Relaxed crystal structures

Rb3BiV2O8 (P-3m1), relaxed in r2SCAN:
{"group": "P-3m1", "cell": {"a": 6.068, "c": 7.871}, "sites": [["Rb", "1a", 0, 0, 0], ["Rb", "2d", "1/3", "2/3", 0.3076], ["Bi", "1b", 0, 0, 0.5], ["V", "2d", "1/3", "2/3", 0.7532], ["O", "2d", "1/3", "2/3", 0.9622], ["O", "6i", 0.1776, 0.8224, 0.6783]]}

Na2LiVO4 (I-42m), relaxed in r2SCAN:
{"group": "I-42m", "cell": {"a": 4.566, "c": 10.106}, "sites": [["V", "2a", 0, 0, 0], ["Li", "2b", 0, 0, 0.5], ["Na", "4d", 0, 0.5, 0.25], ["O", "8i", 0.2189, 0.2189, 0.0967]]}
